Relaxed structures from a DFT study of interstitial H in amorphous In-Ga oxide (In:Ga = 3:1)

They can include metastable forms and reference structures, such as a clean host or a free molecule. Learned potentials proposed many of the starting structures, and made any amorphous part.

A periodic cell (Ga18HIn54O108, charge -1), relaxed in r2SCAN:
181
Lattice="13.2457 0 0 0 13.2457 0 0 0 13.2457" pbc="T T T"
O 9.994 4.953 0.113
O 1.881 11.345 0.264
In 13.056 11.321 0.278
O 3.515 0.242 0.449
O 6.559 1.199 0.382
Ga 7.173 8.449 0.387
In 12.04 4.994 0.575
In 12.852 1.688 0.676
O 11.402 10.036 0.764
O 3.459 6.176 0.873
O 6.455 3.793 1.009
O 3.637 3.292 1.077
In 8.095 5.169 1.092
O 11.817 13.12 1.068
In 9.652 0.381 1.295
O 9.01 2.433 1.443
O 0.979 5.174 1.453
In 5.305 13.126 1.596
In 12.19 8.192 1.728
O 0.982 8.525 1.872
In 9.29 10.157 1.879
O 1.167 1.187 1.951
Ga 7.187 2.3 2
O 12.206 3.332 1.968
In 4.787 4.948 2.046
O 3.808 8.771 1.987
O 8.477 12.095 1.984
In 2.146 12.544 1.95
O 7.396 9.023 2.099
O 11.808 6.179 2.336
O 6.595 6.052 2.455
In 2.1 6.903 2.53
O 0.283 11.507 2.492
In 2.862 2.285 2.686
O 5.632 11.405 2.705
O 10.299 8.405 2.798
O 9.347 4.94 2.95
Ga 4.391 10.135 3.02
O 3.616 0.403 3.136
O 6.525 0.877 3.115
Ga 0.182 4.41 3.112
In 10.389 3.024 3.211
In 11.935 12.651 3.215
O 10.401 0.894 3.306
Ga 10.299 6.521 3.414
O 10.643 11.033 3.51
O 2.884 11.146 3.538
O 3.667 6.051 3.629
O 7.181 3.294 3.691
O 4.321 3.512 3.662
In 1.077 9.92 3.67
In 7.299 12.093 3.828
O 1.569 3.276 3.939
In 6.995 8.395 3.982
O 0.923 5.851 4.054
O 12.624 8.644 4.067
In 7.507 5.272 4.193
Ga 11.009 9.445 4.303
O 12.294 3.583 4.404
O 8.652 7.121 4.356
O 5.092 9.305 4.581
O 7.915 10.195 4.608
In 5.65 2.322 4.739
O 2.066 8.438 4.805
O 12.533 0.381 4.952
In 2.957 4.509 5.118
In 3.966 7.524 5.107
In 3.508 12.718 5.057
O 11.091 6.277 5.165
O 6.04 6.821 5.238
O 9.832 2.899 5.299
In 0.433 2.151 5.39
O 5.628 12.225 5.418
H 4.503 1.132 5.505
In 0.113 7.08 5.463
O 0.704 10.857 5.607
O 8.551 12.788 5.623
In 10.432 0.843 5.887
O 1.939 0.696 6.042
O 10.354 9.195 5.975
In 11.477 4.294 6.112
O 8.048 5.265 6.275
O 2.786 6.183 6.331
In 9.525 7.225 6.282
O 4.393 3.462 6.409
In 8.825 10.684 6.413
O 6.773 2.287 6.587
In 5.201 10.296 6.603
O 3.293 11.261 6.627
In 0.112 12.524 6.604
O 1.624 3.447 6.704
In 6.814 0.077 6.761
In 1.944 9.543 6.757
O 12.118 2.202 6.88
Ga 6.754 6.49 6.931
In 8.633 3.308 7.022
O 11.214 12.359 6.953
O 12.953 5.569 7.068
O 0.257 8.366 7.054
O 3.962 8.54 7.055
O 7.762 7.962 7.354
In 3.05 2.049 7.538
O 6.953 11.031 7.455
Ga 5.794 3.703 7.74
O 9.46 1.49 7.772
O 10.39 4.306 7.88
O 5.531 5.61 7.935
Ga 0.997 4.588 8.032
In 3.679 6.625 8.141
O 10.353 7.374 8.201
O 4.162 0.423 8.275
In 11.93 8.751 8.283
O 9.549 10.317 8.363
O 0.94 12.58 8.522
Ga 10.774 11.675 8.611
O 7.479 3.837 8.723
In 3.056 11.981 8.664
O 6.836 0.215 8.781
In 11.226 2.406 8.793
O 4.795 2.813 8.967
O 2.434 5.206 9.035
In 11.528 5.746 9.034
O 4.682 10.556 8.973
O 12.219 10.608 9.044
O 2.08 9.841 9.071
O 12.907 4.15 9.29
In 8.668 8.392 9.278
O 2.036 2.337 9.458
In 6.5 11.422 9.551
O 12.676 7.365 9.699
O 10.331 13.046 9.738
In 8.529 0.984 9.78
Ga 5.223 1.124 9.798
O 4.362 7.6 9.866
Ga 3.7 9.308 9.955
Ga 8.441 4.586 10.125
O 9.597 2.736 10.236
O 7.796 6.541 10.177
In 0.949 0.673 10.265
O 12.382 1.642 10.288
In 3.496 3.858 10.304
In 0.609 10.887 10.3
O 7.47 9.733 10.372
O 10.156 5.306 10.534
O 2.266 12.259 10.684
O 5.098 12.719 10.75
O 6.816 1.528 10.969
In 5.92 6.709 11.037
O 10.016 8.525 10.976
In 0.169 3.444 11.19
O 7.837 12.298 11.164
O 5.115 4.84 11.316
O 4.348 2.134 11.407
Ga 11.012 12.895 11.455
In 0.12 7.468 11.606
Ga 8.566 10.636 11.589
O 12.8 12.397 11.6
O 3.542 9.766 11.718
O 10.359 11.115 11.698
O 13.043 9.616 11.792
O 7.952 4.089 11.894
O 2.185 4.021 11.955
In 9.762 6.699 12.012
Ga 6.47 13.181 12.12
In 6.104 3.123 12.23
O 13.237 5.415 12.151
Ga 11.156 9.447 12.166
O 0.983 1.621 12.262
In 9.798 2.997 12.337
O 2.027 7.215 12.303
In 3.645 11.818 12.265
O 9.945 0.803 12.474
O 11.885 3.078 12.645
O 5.663 7.981 12.688
In 2.897 2.069 12.854
O 11.592 7.579 12.928
Ga 1.977 5.477 13.083
O 5.614 11.86 13.149
O 8.117 6.917 13.236
In 3.626 8.271 13.232
O 8.47 9.73 13.162

A periodic cell (Ga18HIn54O108, charge -1), relaxed in HSE06:
181
Lattice="13.2457 0 0 0 13.2457 0 0 0 13.2457" pbc="T T T"
O 8.155 6.898 0.017
O 9.999 4.924 0.096
In 13.04 11.346 0.291
O 1.85 11.378 0.269
O 6.543 1.184 0.367
Ga 7.181 8.41 0.4
O 3.502 0.246 0.456
In 12.032 4.974 0.597
In 12.863 1.687 0.674
O 11.422 10.035 0.746
O 3.457 6.167 0.888
O 6.455 3.776 0.98
O 3.605 3.293 1.094
In 8.1 5.137 1.083
O 11.833 13.131 1.081
In 9.662 0.384 1.312
O 9.002 2.418 1.461
O 0.984 5.162 1.477
In 5.292 13.127 1.582
In 12.181 8.202 1.723
O 1.17 1.198 1.947
O 0.964 8.506 1.912
In 9.272 10.159 1.873
Ga 7.179 2.292 1.986
O 12.209 3.33 1.978
In 4.78 4.937 2.049
O 3.807 8.797 1.966
O 8.49 12.098 1.994
In 2.134 12.554 1.957
O 7.401 8.995 2.108
O 11.778 6.205 2.307
O 6.595 6.003 2.438
In 2.079 6.88 2.535
O 0.285 11.517 2.514
In 2.855 2.285 2.699
O 5.622 11.419 2.698
O 10.298 8.424 2.791
O 9.354 4.936 2.943
Ga 4.384 10.145 3.014
O 3.593 0.407 3.144
O 6.511 0.875 3.096
Ga 0.197 4.393 3.129
In 10.392 3.017 3.218
In 11.943 12.663 3.227
O 10.423 0.901 3.296
Ga 10.293 6.529 3.41
O 10.655 11.045 3.473
O 2.878 11.152 3.537
O 3.654 6.052 3.63
O 7.165 3.294 3.674
O 4.318 3.512 3.666
In 1.074 9.922 3.681
In 7.28 12.106 3.818
O 1.579 3.276 3.964
In 7.004 8.412 4
O 0.894 5.862 4.055
O 12.613 8.665 4.093
In 7.519 5.269 4.169
Ga 10.998 9.47 4.286
O 12.299 3.578 4.412
O 8.655 7.12 4.359
O 5.082 9.312 4.571
O 7.883 10.22 4.603
In 5.656 2.329 4.734
O 2.066 8.447 4.811
O 12.541 0.388 4.965
In 2.979 4.5 5.13
In 3.964 7.53 5.094
In 3.503 12.725 5.056
O 11.086 6.284 5.163
O 6.05 6.856 5.228
O 9.847 2.883 5.301
In 0.439 2.157 5.414
O 5.62 12.241 5.415
H 4.523 1.135 5.504
In 0.096 7.092 5.456
O 0.717 10.86 5.624
O 8.541 12.787 5.638
In 10.449 0.851 5.914
O 10.298 9.237 5.932
O 1.945 0.702 6.048
In 11.489 4.299 6.11
O 8.021 5.223 6.234
O 2.836 6.175 6.32
In 9.56 7.273 6.273
O 4.397 3.445 6.415
In 8.777 10.695 6.41
O 6.781 2.283 6.583
In 5.173 10.301 6.581
O 3.291 11.275 6.633
In 0.128 12.526 6.607
O 1.632 3.448 6.716
In 6.801 0.083 6.753
In 1.956 9.545 6.752
O 12.123 2.224 6.887
Ga 6.777 6.471 6.901
In 8.64 3.307 7.012
O 3.952 8.551 7.045
O 11.249 12.398 6.98
O 12.959 5.569 7.061
O 0.286 8.354 7.057
O 7.809 7.911 7.363
O 6.906 11.001 7.446
In 3.062 2.052 7.538
Ga 5.804 3.7 7.739
O 9.473 1.504 7.773
O 10.401 4.309 7.866
O 5.543 5.61 7.905
Ga 1.004 4.597 8.037
In 3.702 6.624 8.128
O 10.41 7.411 8.189
O 4.152 0.426 8.284
O 9.499 10.361 8.347
In 12.034 8.71 8.36
O 0.943 12.583 8.528
Ga 10.764 11.666 8.6
O 7.498 3.855 8.707
In 3.053 11.985 8.672
O 6.853 0.188 8.767
In 11.23 2.412 8.792
O 4.815 2.813 8.974
O 2.463 5.203 9.015
In 11.518 5.735 9.029
O 4.659 10.567 9
O 2.063 9.856 9.083
O 12.2 10.593 9.056
O 12.925 4.181 9.308
In 8.691 8.396 9.275
O 2.067 2.333 9.45
In 6.492 11.411 9.542
O 12.708 7.302 9.733
O 10.317 13.029 9.748
In 8.53 0.984 9.762
Ga 5.223 1.12 9.794
O 4.347 7.611 9.854
Ga 3.678 9.317 9.968
Ga 8.413 4.625 10.122
O 9.618 2.71 10.231
O 7.769 6.551 10.173
In 0.967 0.696 10.255
O 12.423 1.676 10.257
In 3.501 3.855 10.301
In 0.593 10.916 10.303
O 7.477 9.727 10.351
O 10.13 5.329 10.514
O 2.252 12.268 10.69
O 5.091 12.724 10.745
O 6.817 1.518 10.947
In 5.895 6.714 11.014
O 10.018 8.503 10.976
In 0.169 3.455 11.202
O 7.809 12.276 11.172
O 5.129 4.837 11.287
O 4.355 2.148 11.418
Ga 10.975 12.86 11.467
In 0.13 7.457 11.637
Ga 8.538 10.621 11.598
O 12.767 12.388 11.611
O 3.543 9.758 11.737
O 10.329 11.09 11.705
O 13.039 9.599 11.75
O 2.188 4.03 11.946
O 7.963 4.066 11.874
In 9.783 6.69 12.027
Ga 6.45 13.173 12.111
In 6.117 3.119 12.203
O 13.237 5.407 12.196
Ga 11.168 9.443 12.15
O 0.995 1.635 12.258
In 9.813 2.982 12.31
O 2.024 7.209 12.338
In 3.621 11.816 12.271
O 9.952 0.793 12.496
O 11.892 3.064 12.651
O 5.674 7.944 12.692
In 2.906 2.075 12.858
O 11.596 7.587 12.922
Ga 1.976 5.464 13.101
O 5.575 11.866 13.141
In 3.641 8.255 13.239
O 8.445 9.72 13.171

A periodic cell (Ga18HIn54O108, charge -1), relaxed in r2SCAN:
181
Lattice="13.2457 0 0 0 13.2457 0 0 0 13.2457" pbc="T T T"
In 3.645 8.278 0.049
O 5.528 11.916 0.042
O 10.032 4.981 0.101
In 13.05 11.337 0.216
O 1.878 11.341 0.277
O 6.482 1.254 0.384
Ga 7.207 8.5 0.366
O 3.385 0.288 0.555
In 12.07 5.004 0.599
O 11.406 10.033 0.685
In 13.013 1.715 0.823
O 3.479 6.179 0.892
O 11.882 13.113 0.921
O 4.002 3.218 1.028
O 6.588 3.858 1.025
In 8.16 5.237 1.111
In 9.788 0.403 1.196
H 1.535 2.667 1.179
O 9.068 2.439 1.4
O 1.002 5.195 1.48
In 12.22 8.226 1.691
In 5.223 13.219 1.692
In 9.392 10.186 1.802
O 8.566 12.118 1.824
O 1.034 8.458 1.882
Ga 7.256 2.34 1.974
O 12.213 3.382 2.014
O 3.94 8.849 2.014
In 2.069 12.504 2.016
In 4.86 4.936 2.055
O 7.416 9.125 2.067
O 11.814 6.235 2.321
O 0.238 11.293 2.435
O 0.697 0.786 2.528
O 6.629 6.111 2.473
In 2.839 2.335 2.575
In 2.078 6.808 2.566
O 10.337 8.459 2.779
O 6.652 0.894 3.044
O 9.384 4.961 2.966
O 5.618 11.592 2.994
Ga 4.471 10.188 3.09
In 12.139 12.751 3.148
O 3.557 0.491 3.193
O 10.505 0.903 3.203
In 10.395 3.015 3.212
Ga 0.204 4.354 3.157
Ga 10.332 6.559 3.416
O 2.895 11.148 3.549
O 10.707 11.121 3.475
O 3.676 5.97 3.62
O 7.189 3.303 3.696
O 4.336 3.431 3.665
In 1.117 9.845 3.657
In 7.535 12.202 3.671
O 1.589 3.227 3.948
In 7.035 8.437 3.942
O 0.895 5.808 4.098
O 12.633 8.646 4.1
In 7.537 5.278 4.195
O 8.68 7.161 4.33
Ga 11.039 9.526 4.271
O 12.329 3.505 4.453
O 7.927 10.288 4.557
In 5.665 2.207 4.707
O 5.135 9.305 4.655
O 2.125 8.399 4.802
O 12.463 0.296 5.082
In 2.986 4.389 5.142
In 4.006 7.446 5.077
In 3.382 12.689 5.067
O 11.107 6.273 5.179
O 6.082 6.817 5.215
O 9.842 2.885 5.298
In 0.438 2.045 5.386
O 5.292 0.251 5.475
In 0.034 7.035 5.47
O 8.516 12.868 5.542
O 0.825 10.873 5.618
In 10.436 0.843 5.926
O 10.34 9.234 5.932
O 1.975 0.673 6.081
In 11.491 4.249 6.127
O 8.13 5.329 6.279
O 2.865 6.084 6.304
In 9.513 7.269 6.269
In 8.861 10.778 6.345
O 4.34 3.192 6.36
O 6.804 2.403 6.567
O 3.457 11.198 6.608
O 1.577 3.384 6.73
In 1.99 9.489 6.729
In 13.198 12.37 6.681
In 6.871 0.19 6.795
In 5.23 10.039 6.781
O 12.109 2.144 6.935
Ga 6.76 6.461 6.926
O 11.037 12.225 6.944
In 8.649 3.346 7.041
O 0.287 8.332 7.037
O 12.931 5.52 7.138
O 3.94 8.416 7.079
O 6.84 11.209 7.259
O 7.684 7.991 7.358
In 2.994 1.982 7.59
Ga 5.779 3.619 7.706
O 9.397 1.478 7.762
O 5.49 5.512 7.806
O 10.401 4.272 7.888
Ga 0.944 4.468 8.089
In 3.656 6.53 8.152
O 10.341 7.371 8.186
In 11.98 8.659 8.306
O 9.362 10.334 8.343
O 4.082 0.403 8.426
O 0.923 12.506 8.519
O 7.466 3.861 8.729
Ga 10.659 11.588 8.659
In 3.073 11.901 8.653
O 6.824 0.222 8.819
In 11.198 2.349 8.828
O 4.761 2.806 8.969
In 11.507 5.695 9.039
O 2.123 9.807 9.043
O 4.743 10.459 8.986
O 12.177 10.565 8.96
O 2.38 5.155 9.056
In 8.636 8.402 9.277
O 12.841 4.029 9.356
O 1.941 2.34 9.491
In 6.503 11.465 9.556
O 12.713 7.273 9.691
O 10.258 13.028 9.686
In 8.494 0.992 9.872
Ga 5.168 1.119 9.879
O 4.359 7.539 9.861
Ga 3.715 9.252 10.002
Ga 8.403 4.596 10.14
O 9.599 2.739 10.24
O 7.757 6.561 10.161
In 0.598 10.859 10.225
In 0.961 0.616 10.298
In 3.49 3.846 10.319
O 12.265 1.433 10.353
O 7.491 9.803 10.372
O 10.123 5.313 10.53
O 2.29 12.196 10.661
O 5.103 12.675 10.818
O 10.067 8.507 10.901
O 6.762 1.544 11
In 5.91 6.688 11.082
O 7.809 12.348 11.229
In 0.182 3.396 11.257
O 5.102 4.821 11.34
Ga 11.168 13.11 11.317
O 4.3 2.108 11.4
O 12.863 12.34 11.512
In 0.138 7.453 11.606
Ga 8.625 10.722 11.569
O 10.423 11.162 11.579
O 13.057 9.588 11.716
O 3.573 9.752 11.746
O 7.943 4.089 11.894
O 2.203 4.029 11.987
In 9.803 6.723 12.006
Ga 11.166 9.486 12.079
O 0.996 1.561 12.248
O 0.024 5.404 12.171
Ga 6.431 13.185 12.199
In 9.822 3.03 12.347
In 6.075 3.123 12.304
O 2.055 7.232 12.303
In 3.605 11.824 12.315
O 9.95 0.841 12.373
O 11.928 3.048 12.71
O 5.685 7.99 12.705
In 2.893 2.136 12.887
O 11.621 7.586 12.901
Ga 1.983 5.507 13.089
O 8.525 9.749 13.106
O 8.169 6.97 13.24

A periodic cell (Ga18HIn54O108, charge -1), relaxed in HSE06:
181
Lattice="13.2457 0 0 0 13.2457 0 0 0 13.2457" pbc="T T T"
O 8.204 6.948 0.012
O 5.482 11.925 0.039
O 10.038 4.954 0.085
In 3.667 8.269 0.053
In 13.033 11.362 0.232
O 1.85 11.369 0.28
O 6.459 1.243 0.369
Ga 7.223 8.466 0.37
O 3.368 0.3 0.562
In 12.062 4.987 0.618
O 11.426 10.027 0.671
In 13.023 1.721 0.822
O 3.48 6.184 0.911
O 11.899 13.126 0.931
O 6.582 3.836 0.993
O 3.956 3.232 1.069
In 8.16 5.202 1.095
In 9.803 0.405 1.197
H 1.522 2.678 1.176
O 9.057 2.423 1.411
O 1.009 5.192 1.506
In 12.213 8.226 1.68
In 5.205 13.223 1.685
In 9.393 10.184 1.785
O 8.589 12.118 1.829
O 1.009 8.446 1.924
Ga 7.247 2.332 1.963
O 12.215 3.384 2.023
O 3.938 8.889 1.989
In 2.063 12.508 2.022
In 4.848 4.926 2.064
O 7.435 9.088 2.07
O 11.791 6.25 2.298
O 0.708 0.794 2.516
O 6.626 6.057 2.456
O 0.244 11.308 2.458
In 2.822 2.332 2.598
In 2.062 6.802 2.581
O 10.345 8.469 2.768
O 6.64 0.89 3.031
O 9.388 4.953 2.954
O 5.615 11.6 2.976
Ga 4.461 10.202 3.092
O 3.546 0.494 3.195
O 10.528 0.911 3.177
In 10.398 3.005 3.214
Ga 0.212 4.354 3.171
In 12.147 12.767 3.154
Ga 10.324 6.563 3.409
O 10.721 11.128 3.439
O 3.665 5.976 3.623
O 2.889 11.164 3.558
In 7.529 12.209 3.649
O 7.173 3.303 3.683
O 4.33 3.426 3.687
In 1.106 9.849 3.672
O 1.594 3.241 3.97
In 7.042 8.452 3.953
O 0.865 5.829 4.105
O 12.623 8.665 4.136
In 7.549 5.274 4.172
O 8.682 7.158 4.325
Ga 11.03 9.545 4.254
O 12.333 3.51 4.46
O 7.892 10.306 4.538
O 5.126 9.312 4.65
In 5.675 2.214 4.712
O 2.138 8.421 4.805
O 12.477 0.319 5.082
In 4.007 7.454 5.07
In 3.378 12.705 5.068
In 3.011 4.383 5.156
O 11.101 6.272 5.177
O 6.092 6.849 5.205
O 9.857 2.861 5.298
In 0.441 2.065 5.406
O 5.28 0.27 5.478
In 13.242 7.042 5.47
O 0.816 10.866 5.639
O 8.507 12.849 5.553
O 10.275 9.257 5.881
In 10.458 0.846 5.959
O 1.974 0.682 6.083
In 11.495 4.244 6.129
O 8.122 5.299 6.24
O 2.916 6.077 6.295
In 9.536 7.292 6.261
In 8.793 10.756 6.336
O 4.347 3.184 6.376
O 6.811 2.394 6.572
O 3.434 11.22 6.615
O 1.588 3.384 6.744
In 1.981 9.487 6.727
In 13.233 12.395 6.674
In 6.858 0.177 6.785
In 5.18 10.056 6.773
O 12.119 2.167 6.945
Ga 6.781 6.445 6.898
In 8.655 3.34 7.033
O 0.302 8.307 7.046
O 11.107 12.275 6.972
O 12.927 5.503 7.149
O 3.924 8.426 7.079
O 6.798 11.19 7.241
O 7.737 7.944 7.363
In 3.002 1.986 7.596
Ga 5.788 3.617 7.713
O 9.417 1.49 7.765
O 5.506 5.514 7.787
O 10.405 4.271 7.877
Ga 0.946 4.462 8.103
In 3.677 6.524 8.143
O 10.392 7.391 8.169
O 9.351 10.347 8.303
O 4.069 0.408 8.439
In 12.054 8.624 8.373
O 0.925 12.512 8.525
Ga 10.662 11.577 8.633
O 7.483 3.879 8.713
In 3.062 11.909 8.664
O 6.842 0.19 8.803
In 11.204 2.354 8.83
O 4.772 2.807 8.979
O 2.404 5.148 9.042
In 11.5 5.68 9.032
O 4.726 10.473 8.995
O 12.164 10.541 8.979
O 2.111 9.823 9.052
In 8.661 8.403 9.271
O 12.849 4.025 9.384
O 1.954 2.338 9.488
In 6.492 11.462 9.562
O 12.734 7.213 9.722
O 10.212 12.98 9.696
O 4.345 7.549 9.85
In 8.491 0.986 9.854
Ga 5.158 1.119 9.886
Ga 3.698 9.263 10.005
Ga 8.38 4.635 10.134
O 9.615 2.711 10.235
O 7.732 6.572 10.156
In 0.586 10.881 10.229
In 0.961 0.632 10.296
O 12.253 1.384 10.323
In 3.496 3.845 10.322
O 7.516 9.814 10.341
O 10.101 5.334 10.51
O 2.277 12.207 10.668
O 5.092 12.679 10.815
O 10.069 8.487 10.901
O 6.759 1.534 10.976
In 5.889 6.694 11.06
O 7.781 12.334 11.249
In 0.201 3.425 11.282
O 5.12 4.818 11.313
Ga 11.164 13.113 11.294
O 4.306 2.124 11.416
O 12.848 12.33 11.525
In 0.15 7.445 11.629
Ga 8.618 10.721 11.574
O 10.411 11.148 11.594
O 13.056 9.567 11.674
O 3.581 9.746 11.755
O 7.958 4.069 11.872
O 2.217 4.048 11.989
In 9.825 6.715 12.018
Ga 11.179 9.487 12.06
O 1.003 1.591 12.231
O 0.031 5.404 12.217
Ga 6.407 13.176 12.198
In 9.839 3.018 12.319
In 6.098 3.118 12.271
O 2.052 7.235 12.339
In 3.578 11.819 12.322
O 9.974 0.841 12.385
O 11.94 3.042 12.707
O 5.7 7.961 12.703
In 2.899 2.148 12.899
O 11.627 7.59 12.894
Ga 1.99 5.508 13.117
O 8.509 9.742 13.108

A periodic cell (Ga18HIn54O108, charge -1), relaxed in r2SCAN:
181
Lattice="13.2457 0 0 0 13.2457 0 0 0 13.2457" pbc="T T T"
O 8.202 6.99 0.009
In 3.639 8.291 0.045
O 5.631 11.882 0.026
O 10.043 4.977 0.095
In 13.063 11.309 0.221
O 4.378 3.812 0.346
Ga 7.211 8.514 0.339
O 1.887 11.295 0.261
O 6.464 1.287 0.383
O 3.48 0.183 0.499
In 12.068 4.982 0.603
In 12.913 1.66 0.721
O 11.405 10.025 0.697
O 3.43 6.234 0.906
O 11.839 13.067 0.953
O 6.744 3.87 1.105
In 9.766 0.376 1.212
In 8.226 5.288 1.159
O 9.12 2.404 1.443
O 1.013 5.136 1.486
In 12.215 8.207 1.687
In 5.267 13.176 1.686
In 9.391 10.164 1.803
O 8.556 12.093 1.831
O 1.025 8.451 1.881
Ga 7.31 2.348 2.029
O 12.248 3.327 1.985
O 3.964 8.834 2.012
O 7.421 9.126 2.046
In 2.113 12.48 1.975
In 4.935 5.027 2.087
O 0.763 0.857 2.338
O 11.839 6.205 2.334
O 0.268 11.332 2.447
In 2.668 2.268 2.48
O 6.675 6.185 2.524
In 2.083 6.81 2.574
O 10.345 8.432 2.784
O 6.676 0.882 3.042
O 9.413 4.947 2.995
O 5.622 11.576 3.016
Ga 4.476 10.17 3.099
In 12.121 12.729 3.149
O 3.53 0.467 3.192
In 10.429 2.987 3.219
Ga 0.201 4.343 3.15
O 10.487 0.865 3.271
O 4.315 3.373 3.391
Ga 10.357 6.548 3.439
O 2.896 11.115 3.542
O 10.711 11.094 3.469
O 3.701 5.96 3.629
In 1.114 9.842 3.658
In 7.543 12.175 3.682
O 7.172 3.304 3.758
In 7.027 8.385 3.901
O 1.572 3.19 3.966
O 0.929 5.779 4.101
O 12.638 8.633 4.102
In 7.569 5.263 4.236
O 8.696 7.15 4.342
Ga 11.041 9.508 4.281
O 12.307 3.525 4.437
O 7.928 10.244 4.538
In 5.593 2.211 4.655
O 5.141 9.279 4.656
O 2.118 8.372 4.789
O 12.515 0.31 5.039
In 2.967 4.392 5.074
In 4.01 7.438 5.095
In 3.372 12.676 5.053
O 11.122 6.279 5.194
O 6.088 6.798 5.228
O 9.838 2.889 5.297
In 0.43 2.065 5.418
O 5.27 0.266 5.469
In 0.058 7.02 5.469
O 8.51 12.838 5.545
O 0.821 10.863 5.615
In 10.435 0.83 5.887
O 10.344 9.234 5.945
O 1.953 0.649 6.1
In 11.472 4.251 6.127
O 4.322 3.188 6.237
O 8.152 5.343 6.315
O 2.865 6.061 6.293
In 9.514 7.272 6.279
In 8.813 10.741 6.342
O 6.78 2.417 6.552
O 3.446 11.194 6.601
O 1.582 3.384 6.736
In 1.982 9.485 6.727
In 0.006 12.408 6.665
In 6.861 0.209 6.773
In 5.216 10.031 6.774
O 12.098 2.143 6.924
Ga 6.764 6.468 6.942
O 11.098 12.263 6.926
In 8.641 3.329 7.04
O 0.291 8.319 7.038
O 12.929 5.509 7.127
O 3.922 8.409 7.082
O 6.819 11.209 7.242
O 7.678 8.01 7.365
In 2.992 1.981 7.569
O 9.388 1.46 7.74
Ga 5.779 3.619 7.687
O 5.483 5.502 7.79
O 10.394 4.257 7.894
Ga 0.935 4.463 8.09
In 3.642 6.509 8.147
O 10.337 7.379 8.192
In 11.981 8.665 8.296
O 9.357 10.37 8.333
O 4.055 0.404 8.437
O 0.916 12.508 8.54
Ga 10.674 11.617 8.617
In 3.056 11.897 8.649
O 7.455 3.851 8.727
O 6.806 0.227 8.798
In 11.199 2.321 8.827
O 4.711 2.806 8.909
In 11.496 5.693 9.03
O 2.107 9.809 9.044
O 4.733 10.462 8.974
O 12.16 10.564 8.971
O 2.359 5.157 9.063
In 8.642 8.43 9.277
O 12.828 4.035 9.354
O 1.905 2.354 9.481
In 6.494 11.477 9.535
O 12.705 7.27 9.679
O 10.271 13.043 9.671
In 8.473 0.99 9.845
O 4.352 7.546 9.832
Ga 5.115 1.125 9.897
Ga 3.703 9.253 9.982
Ga 8.395 4.604 10.12
O 7.765 6.575 10.147
O 9.591 2.719 10.226
In 0.584 10.882 10.224
In 0.99 0.627 10.342
In 3.453 3.81 10.31
O 12.287 1.434 10.361
O 7.492 9.832 10.37
O 10.118 5.303 10.526
O 2.295 12.191 10.672
O 5.112 12.665 10.814
O 10.073 8.514 10.892
O 6.725 1.564 10.982
In 5.904 6.707 11.035
In 0.207 3.414 11.24
O 5.1 4.835 11.242
O 7.829 12.396 11.202
Ga 11.16 13.103 11.311
O 4.215 2.076 11.389
O 12.869 12.364 11.545
In 0.114 7.484 11.589
Ga 8.615 10.763 11.568
O 10.418 11.185 11.595
O 13.035 9.61 11.714
O 3.609 9.742 11.732
O 7.949 4.099 11.873
O 2.196 4.057 12.004
In 9.804 6.723 11.989
Ga 11.143 9.5 12.086
O 0.023 5.432 12.186
Ga 6.438 13.201 12.191
O 1.02 1.621 12.303
In 9.814 3.033 12.325
In 6.114 3.135 12.319
O 2.033 7.271 12.282
In 3.654 11.796 12.301
O 9.977 0.852 12.395
O 11.92 3.07 12.667
O 5.688 7.957 12.702
H 4.221 4.508 12.926
O 11.609 7.591 12.9
In 2.941 2.161 13.033
Ga 1.905 5.557 13.072
O 8.535 9.758 13.086
